Relaxed structures: amorphous Hf50Ti39Mg11 oxide

A learned potential made each cell by melting and quenching, and DFT then relaxed it at 0 K.

A cell of the glass, with its volume free (Hf17Mg4O64Ti13), relaxed in r2SCAN+rVV10:
98
Lattice="10.5665 0 0 0 10.5665 0 0 0 10.5665" pbc="T T T"
O 3.691 4.513 0.04
Hf 9.666 7.033 0.315
O 5.226 7.769 0.613
Mg 1.665 4.844 0.668
O 5.068 1.256 0.789
Ti 3.978 2.795 0.792
O 2.641 6.66 0.837
O 7.986 1.044 0.886
O 0.705 8.293 0.892
Ti 7.983 9.531 1.072
Ti 9.861 1.49 1.351
Hf 4.549 6.012 1.407
Hf 4.772 9.731 1.443
O 0.18 5.945 1.615
O 9.649 10.112 1.682
O 5.37 4.136 1.798
Hf 7.198 3.325 1.85
O 8.439 7.713 1.941
O 1.136 3.806 2.229
O 9.164 2.903 2.271
O 8.014 5.12 2.293
O 6.683 9.503 2.276
O 3.418 2.62 2.457
Hf 1.632 7.259 2.561
O 3.071 8.883 2.638
O 0.615 1.12 2.672
Hf 9.972 4.7 3.107
O 3.345 6.043 3.098
O 5.811 6.525 3.121
O 6.508 2.004 3.244
Ti 7.566 6.858 3.325
O 4.858 0.042 3.362
Ti 10.412 10.035 3.47
O 0.111 8.23 3.592
Hf 1.603 2.6 3.718
Mg 6.879 0.083 3.878
Ti 4.792 2.36 3.908
O 0.861 5.968 4.067
O 3.112 1.293 4.349
O 8.907 10.436 4.345
Hf 3.331 9.827 4.438
O 10.496 3.43 4.536
O 5.81 4.097 4.615
O 8.642 5.753 4.59
O 7.491 8.242 4.711
O 1.279 10.231 4.672
O 3.241 3.671 4.835
Hf 4.389 5.48 4.765
Ti 0.451 7.153 5.408
O 4.544 8.43 5.376
O 2.068 8.036 5.528
O 4.963 1.927 5.724
O 7.998 2.761 5.819
O 1.272 1.859 5.933
Hf 7.415 4.686 5.902
O 6.823 10.485 5.893
O 6.092 6.316 5.97
Mg 9.929 2.451 6.138
Ti 6.282 8.152 6.097
Ti 3.061 2.176 6.223
Ti 8.613 9.745 6.245
O 10.152 8.675 6.268
O 3.561 5.763 6.559
O 3.146 0.216 6.707
Hf 1.022 10.285 6.711
O 9.695 0.512 6.769
O 0.485 6.009 6.814
Hf 6.606 1.733 6.894
Hf 3.378 7.683 7.112
O 8.517 5.293 7.527
O 7.576 8.508 7.456
O 6.454 3.789 7.652
O 2.874 2.95 7.849
O 5.103 8.46 7.849
O 10.311 3.356 7.872
O 2.05 9.018 8.109
Ti 10.341 5.298 8.338
O 7.761 1.075 8.354
O 1.269 0.849 8.451
O 5.12 1.259 8.496
Mg 3.211 4.839 8.53
Hf 3.261 0.504 8.89
O 3.18 6.775 8.889
Ti 0.997 2.636 8.99
Ti 7.411 4.699 9.029
O 1.304 4.526 9.346
O 0.336 6.979 9.268
Hf 6.424 8.09 9.31
O 6.377 6.073 9.456
Hf 6.644 1.284 9.909
O 9.063 5.292 9.922
Hf 2.034 8.033 9.948
O 8.326 8.404 10.11
O 2.737 1.999 10.228
O 7.033 3.298 10.343
O 10.533 2.193 10.438
O 3.357 9.688 10.377
O 6.322 9.86 10.36

A cell of the glass, with its volume free (Hf17Mg4O66Ti14), relaxed in r2SCAN+rVV10:
101
Lattice="10.6142 0 0 0 10.6142 0 0 0 10.6142" pbc="T T T"
O 3.776 9.425 -0.001
O 5.237 2.912 0.364
O 4.966 5.698 0.467
O 8.276 1.604 0.615
O 8.39 9.571 0.724
O 10.418 6.126 0.769
O 10.4 3.254 0.873
Hf 3.939 7.593 0.918
Hf 6.222 1.118 1.095
O 7.951 4.511 1.069
O 2.207 6.377 1.128
Ti 6.096 4.379 1.199
Ti 9.694 10.572 1.315
O 2.709 3.875 1.602
O 1.89 0.407 1.709
Ti 1.053 7.838 1.763
O 5.668 8.09 1.808
O 4.498 0.667 1.875
Hf 0.862 4.74 1.954
Hf 8.8 2.917 2.24
O 2.654 8.595 2.228
O 6.715 2.682 2.447
O 10.498 9.189 2.396
O 6.895 10.509 2.707
O 9.371 1.005 2.786
Ti 3.269 10.476 2.836
O 5.571 4.803 2.879
O 9.93 4.274 3.206
Mg 3.633 4.759 3.238
O 0.485 6.746 3.191
Ti 6.424 8.74 3.325
O 8.24 8.043 3.64
O 1.773 4.437 3.888
O 3.347 6.595 3.94
O 4.536 9.274 3.963
Ti 10.262 8.625 4.234
O 3.322 0.915 4.344
O 8.295 2.634 4.316
Hf 7.939 0.559 4.407
Hf 6.349 3.535 4.386
O 7.815 5.031 4.61
O 6.129 7.191 4.66
O 4.313 3.675 4.814
Mg 2.215 2.575 4.869
O 9.736 10.218 4.914
Hf 1.478 6.22 4.964
O 1.3 8.404 5.047
O 6.137 1.563 5.108
O 0.239 2.308 5.141
Ti 9.797 3.787 5.081
Ti 7.868 6.741 5.073
O 6.69 9.713 5.129
Hf 4.335 7.27 5.521
Hf 4.844 10.584 5.533
O 9.628 7.457 5.579
O 0.202 5.069 6.017
O 2.952 5.854 6.301
O 1.829 0.661 6.413
O 8.275 0.949 6.489
Hf 10.347 0.863 6.595
O 3.948 8.955 6.558
O 9.012 3.524 6.72
O 6.369 3.623 6.693
Hf 4.128 4.185 6.774
O 2.23 3.325 6.93
O 5.252 6.046 6.973
O 8.048 6.308 6.995
Mg 1.945 9.217 6.95
O 4.289 1.957 7.119
Ti 6.766 1.688 7.269
O 5.753 0.087 7.546
O 0.022 9.735 7.478
Hf 9.777 7.909 7.561
Ti 2.625 1.625 7.727
Ti 7.831 4.594 7.659
O 1.211 7.484 7.746
Mg 0.504 4.071 7.782
O 0.177 2.046 8.191
O 8.322 8.94 8.535
O 2.938 10.341 8.503
O 7.652 2.179 8.72
O 4.292 4.355 8.783
Ti 4.77 9.761 8.936
Hf 5.249 6.161 8.984
O 9.332 4.259 9.088
O 9.918 6.635 9.063
O 5.706 8.175 9.076
O 6.972 5.096 9.234
O 1.637 4.654 9.48
O 3.416 7.02 9.532
Hf 1.363 6.67 9.599
O 2.587 1.858 9.726
Hf 9.512 2.342 9.775
Ti 7.393 8.819 9.989
O 6.105 10.457 10.108
Hf 3.242 3.61 10.344
O 10.587 0.57 10.41
Ti 8.853 5.75 10.389
Hf 1.968 10.501 10.417
O 7.725 7.116 10.605
O 1.093 8.571 10.567

A cell of the glass, with its volume free (Hf17Mg4O64Ti13), relaxed in r2SCAN+rVV10:
98
Lattice="10.5272 0 0 0 10.5272 0 0 0 10.5272" pbc="T T T"
O 5.817 9.608 0.099
O 8.156 0.517 0.331
O 3.831 0.538 0.435
O 6.377 5.43 0.378
O 5.09 2.967 0.508
Hf 8.412 6.394 0.693
O 9.732 8.092 0.686
O 1.014 10.095 0.754
Ti 6.729 3.671 0.98
O 3.939 7.677 0.968
O 3.576 4.978 1.109
Ti 4.349 9.403 1.238
Hf 2.314 6.397 1.303
O 0.853 4.795 1.547
O 1.773 1.875 1.728
Mg 3.46 3.048 1.682
O 8.296 4.581 1.737
O 6.718 1.77 1.937
Mg 5.04 5.945 1.908
Hf 8.531 0.788 2.288
O 9.796 2.296 2.282
O 1.175 7.67 2.44
Ti 1.447 0.317 2.554
O 8.961 6.816 2.657
O 2.898 9.665 2.695
O 6.494 6.826 2.8
O 6.071 4.113 2.937
Ti 9.939 8.323 2.887
O 5.329 9.563 2.871
O 8.121 9.317 2.984
O 10.297 10.254 2.987
O 4.417 1.719 3.109
Hf 0.463 3.5 3.242
O 3.426 6.377 3.365
O 2.481 3.754 3.539
Hf 7.794 5.277 3.643
Ti 6.628 8.471 3.556
Ti 5.979 2.3 3.749
O 7.847 1.556 4.148
O 9.802 4.819 4.055
Hf 3.961 0.084 4.344
O 2.045 0.921 4.271
Hf 2.117 7.656 4.261
O 0.057 8.05 4.621
Hf 3.372 4.795 4.911
O 0.021 2.484 5.148
O 5.682 0.801 5.194
O 4.929 3.346 5.233
O 8.062 6.673 5.175
O 7.587 4.006 5.269
Mg 10.116 6.265 5.323
O 6.078 8.524 5.267
O 3.262 8.884 5.295
O 1.778 6.028 5.357
O 5.378 5.792 5.558
Hf 8.626 2.32 5.815
Hf 1.562 1.583 6.168
Ti 6.548 7.052 6.227
O 3.503 0.715 6.356
O 2.563 3.47 6.376
Ti 6.038 4.066 6.512
O 1.03 10.115 6.637
O 9.124 0.777 7.041
O 6.751 2.393 6.961
Ti 5.407 0.932 7.131
O 10.246 5.8 7.187
O 8.124 8.725 7.318
Hf 2.946 9.367 7.347
Ti 9.796 9.545 7.364
O 7.28 5.363 7.583
O 2.713 7.355 7.563
O 9.228 3.207 7.802
O 4.925 9.75 7.783
O 5.704 7.395 7.869
O 4.835 4.504 7.958
Ti 8.974 4.955 8.094
O 1.859 1.737 8.171
Ti 1.297 6.569 8.223
O 0.143 8.051 8.232
Hf 3.196 3.379 8.333
O 6.878 0.488 8.598
O 4.625 1.839 8.583
O 1.639 4.772 8.76
Hf 6.674 8.907 8.776
Mg 5.919 5.847 9.041
Hf 8.775 1.44 9.123
O 9.874 10.14 9.11
O 2.181 9.691 9.159
O 7.457 7.421 9.837
O 9.523 5.232 9.866
O 7.418 2.789 9.997
Hf 1.948 0.985 10.123
O 10.503 2.07 10.05
O 1.463 7.064 10.093
Ti 0.431 8.789 10.065
O 2.507 3.004 10.244
Hf 0.642 3.896 10.329
Hf 5.862 1.204 10.351

A cell of the glass, with its volume free (Hf18Mg3O67Ti14), relaxed in r2SCAN+rVV10:
102
Lattice="10.6404 0 0 0 10.6404 0 0 0 10.6404" pbc="T T T"
Hf 5.244 6.184 0.01
Ti 2.587 7.995 0.141
Hf 4.886 2.278 0.443
Ti 9.82 9.987 0.429
O 0.368 5.957 0.639
O 7.008 2.559 0.672
O 6.308 7.757 0.825
O 5.674 0.327 1.029
O 3.074 9.539 0.968
O 2.527 3.958 1.148
Ti 7.506 0.618 1.224
O 6.895 5.204 1.175
O 8.014 9.505 1.325
Mg 0.143 4.12 1.413
O 9.521 0.927 1.47
O 0.164 9.092 1.565
O 3.377 1.212 1.721
Ti 2.876 5.699 1.887
O 8.818 6.877 1.95
O 2.164 7.391 1.896
O 4.606 6.232 2.034
O 9.063 3.695 2.319
Hf 0.024 7.231 2.291
O 5.028 3.019 2.385
Hf 7.017 3.674 2.51
Hf 6.947 6.908 2.547
Hf 4.354 10.039 2.535
O 0.831 2.607 2.649
O 7.496 1.475 2.943
Hf 2.853 2.751 2.911
O 0.945 5.368 2.905
O 5.695 8.575 3.11
Hf 9.684 2.011 3.186
O 3.192 4.713 3.65
O 6.292 5.164 3.718
O 3.033 9.348 3.873
O 7.889 7.622 4.249
O 5.4 0.161 4.278
O 0.249 7.425 4.364
O 2.586 1.951 4.636
Ti 4.669 5.577 4.591
Ti 1.286 5.807 4.607
O 8.044 3.002 4.681
O 7.989 10.185 4.868
O 10.363 1.142 4.97
Hf 6.866 1.29 4.954
Hf 6.35 8.854 5.016
O 2.951 6.766 5.134
O 5.494 7.038 5.281
O 10.244 5.283 5.355
Ti 2.935 8.752 5.535
Hf 9.17 7.143 5.755
O 7.754 5.465 6.002
Ti 9.398 0.017 6.08
O 1.793 4.688 6.093
Hf 1.774 1.538 6.32
O 6.055 2.628 6.269
O 4.655 4.891 6.274
O 4.531 9.23 6.346
O 1.92 10.162 6.279
Ti 7.74 3.729 6.437
O 9.993 8.937 6.601
O 7.41 7.982 6.732
O 7.974 0.983 6.818
O 3.553 1.859 7.126
Ti 0.147 4.652 7.092
O 1.984 7.818 7.147
O 9.379 3.437 7.22
Hf 6.304 6.338 7.232
Hf 2.916 5.92 7.303
O 10.638 0.584 7.506
O 9.83 6.299 7.567
O 1.038 2.902 7.731
Ti 4.77 2.989 7.707
O 4.486 7.076 7.777
O 6.67 4.359 8.031
Hf 0.992 9.377 8.011
Ti 4.372 9.012 8.337
O 3.503 4.301 8.415
Mg 7.07 0.9 8.573
O 1.225 5.385 8.613
O 5.996 9.722 8.72
O 2.863 9.992 8.812
Hf 10.207 2.052 8.921
O 5.515 1.949 9.029
O 8.286 2.498 9.206
O 6.681 6.829 9.188
Hf 10.167 6.49 9.587
O 1.133 8.062 9.63
O 9.24 8.307 9.841
O 0.426 0.259 9.921
Ti 2.244 3.895 9.857
Ti 7.37 3.961 9.867
O 8.802 5.026 9.858
O 8.147 0.055 9.951
O 3.042 2.254 9.979
O 4.278 8.044 9.962
Hf 7.264 8.696 10.03
O 0.484 3.242 10.246
O 5.303 4.182 10.285
Mg 2.362 0.472 10.598
O 3.121 5.998 10.584

A cell of the glass, with its volume free (Hf17Mg4O64Ti13), relaxed in r2SCAN+rVV10:
98
Lattice="10.3685 0 0 0 10.3685 0 0 0 10.3685" pbc="T T T"
Ti 10.197 2.404 0.094
O 9.411 6.492 0.223
O 2.211 9.161 0.178
O 5.582 2.236 0.262
O 4.102 4.378 0.329
O 8.513 1.41 0.443
Hf 2.074 4.733 0.596
O 5.037 9.139 0.608
O 8.115 4.391 0.694
Hf 0.609 7.817 0.68
O 9.616 9.414 0.95
Ti 6.566 8.546 1.37
O 0.163 3.729 1.502
O 3.571 7.135 1.501
O 3.474 1.06 1.554
Ti 9.44 5.225 1.688
Mg 4.979 5.784 1.683
O 0.93 6.086 1.725
O 6.835 6.629 1.739
O 0.539 1.213 1.808
Hf 4.492 2.807 1.861
Ti 8.972 0.36 2.119
O 7.212 10.121 2.178
O 2.815 3.904 2.315
Ti 2.173 0.258 2.432
O 5.782 4.219 2.515
O 1.299 8.775 2.617
O 9.121 7.501 2.837
O 8.842 2.104 3
O 5.803 1.677 3.183
O 8.422 4.994 3.307
Hf 7.205 3.232 3.441
Hf 2.941 7.694 3.371
O 6.337 8.269 3.43
Ti 0.383 2.332 3.55
O 3.777 9.591 3.472
Ti 7.543 6.766 3.609
O 9.595 10.013 3.745
O 1.847 1.259 3.898
O 4.102 6.086 3.943
Ti 10.238 8.196 4.12
Hf 5.75 10.172 4.05
O 0.88 3.961 4.207
Mg 2.88 4.466 4.218
O 1.16 6.855 4.237
O 4.052 3.108 4.847
O 6.707 6.28 5.151
O 7.388 0.124 5.309
O 9.949 1.861 5.263
O 6.832 3.347 5.317
O 9.204 6.9 5.293
O 3.139 7.963 5.437
Hf 0.356 5.395 5.527
Ti 9.197 0.23 5.668
Hf 4.805 6.686 5.775
O 4.902 0.768 5.862
O 10.238 9.055 5.942
O 5.458 8.722 5.981
Ti 5.167 2.846 6.118
O 2.383 5.443 6.082
O 9.166 4.279 6.306
Hf 3.553 9.592 6.516
Mg 7.322 4.945 6.589
O 5.28 4.846 6.69
O 2.201 0.641 7.112
Ti 9.728 2.732 7.109
O 1.067 3.082 7.157
Hf 9.264 7.66 7.291
Hf 6.391 10.36 7.294
O 9.082 0.899 7.402
O 0.393 6.283 7.416
O 6.599 2.051 7.535
O 7.929 9.087 7.648
O 4.2 2.894 7.846
Ti 2.204 6.295 7.753
O 4.14 6.714 7.881
O 2.411 8.382 7.933
O 7.933 6.353 7.978
Ti 2.492 2.496 8.27
O 4.634 9.654 8.309
O 2.615 4.678 8.615
Hf 4.695 4.863 8.708
Hf 1.588 10.036 8.816
O 9.209 3.073 8.95
O 10.257 8.6 8.924
O 6.639 4.376 8.961
O 6.833 0.371 9.29
O 2.92 1.127 9.404
O 0.133 0.818 9.487
Hf 7.182 2.473 9.465
Hf 8.714 9.955 9.488
O 2.037 6.665 9.835
Hf 3.82 7.906 9.83
O 1.472 3.067 9.914
Hf 7.479 6.084 9.947
O 5.398 6.486 9.973
Mg 4.72 0.531 10.074
O 7.559 8.288 10.225

A cell of the glass, with its volume free (Hf17Mg4O64Ti13), relaxed in r2SCAN+rVV10:
98
Lattice="10.4585 0 0 0 10.4585 0 0 0 10.4585" pbc="T T T"
O 10.273 1.103 0.143
Ti 3.406 3.421 0.283
O 5.41 8.765 0.269
Ti 8.211 4.332 0.509
Hf 6.29 1.561 0.731
Hf 9.01 7.834 0.672
O 2.214 2.156 0.905
O 2.166 4.824 0.861
O 0.62 7.368 0.939
O 2.176 9.867 0.968
O 4.536 0.698 1.111
O 8.186 2.584 1.13
O 9.314 5.682 1.141
Hf 5.712 6.832 1.102
O 3.544 7.598 1.272
O 6.711 4.971 1.416
Ti 4.105 9.511 1.621
O 7.449 0.184 1.767
O 9.805 9.406 1.773
Hf 9.333 0.977 1.935
O 3.954 3.721 2.143
O 7.507 7.516 2.153
Mg 2.932 5.808 2.411
Hf 1.191 8.657 2.382
O 6.137 2.194 2.848
Hf 2.217 2.746 2.9
O 4.86 6.177 2.896
O 0.295 2.089 2.978
O 5.355 9.319 3.035
Hf 5.777 4.212 3.101
O 2.904 9.391 3.301
O 1.677 7.009 3.481
Hf 6.727 0.251 3.689
O 1.873 4.495 3.727
Ti 7.584 7.142 3.945
O 8.65 1.119 3.965
O 7.364 5.311 4.088
Mg 4.312 7.954 4.07
O 0.403 9.614 4.087
O 3.181 1.548 4.155
O 9.414 7.111 4.458
O 7.768 9.104 4.534
O 9.835 4.136 4.726
Hf 0.619 5.778 4.675
Ti 9.808 2.301 4.847
O 5.113 3.972 4.922
Hf 2.133 10.254 5.008
O 5.921 7.328 5.065
O 6.114 1.117 5.421
O 0.856 1.539 5.599
Hf 9.496 9.039 5.617
Hf 4.467 2.329 5.667
Mg 8.016 4.474 5.774
O 3.56 8.775 5.751
O 8.495 2.575 6.285
O 1.542 6.182 6.384
O 2.898 3.368 6.464
O 0.978 9.286 6.467
O 3.187 0.735 6.615
Ti 5.673 6.882 6.782
O 9.615 7.594 6.997
O 6.733 5.419 7.148
O 4.257 5.609 7.249
O 8.612 10.299 7.172
Hf 6.991 1.282 7.348
O 9.188 5 7.338
Ti 1.783 2.043 7.379
Ti 3.911 9.514 7.364
O 5.566 2.728 7.458
Ti 2.524 4.97 7.471
O 7.246 7.804 7.452
O 5.665 10.108 7.457
O 0.981 3.778 7.785
O 0.13 1.569 8.038
Hf 0.891 7.973 8.035
Ti 9.602 3.335 8.178
Ti 8.321 6.455 8.177
O 4.89 7.917 8.167
O 2.727 8.898 8.615
Hf 5.46 4.425 8.674
O 8.372 2.007 8.771
Ti 9.366 0.308 8.899
O 2.571 1.381 8.939
O 1.921 6.339 8.931
O 3.336 4.026 8.999
Hf 6.544 9.014 9.081
O 0.447 9.667 9.131
O 7.468 4.588 9.317
O 9.834 6.948 9.296
O 6.57 0.598 9.43
Mg 3.56 7.354 9.646
O 8.479 9.377 9.827
O 9.947 3.952 9.895
O 4.877 5.875 10.04
O 7.343 7.148 9.953
Ti 1.533 0.54 10.161
O 5.279 3.11 10.314
Hf 0.606 5.578 10.398
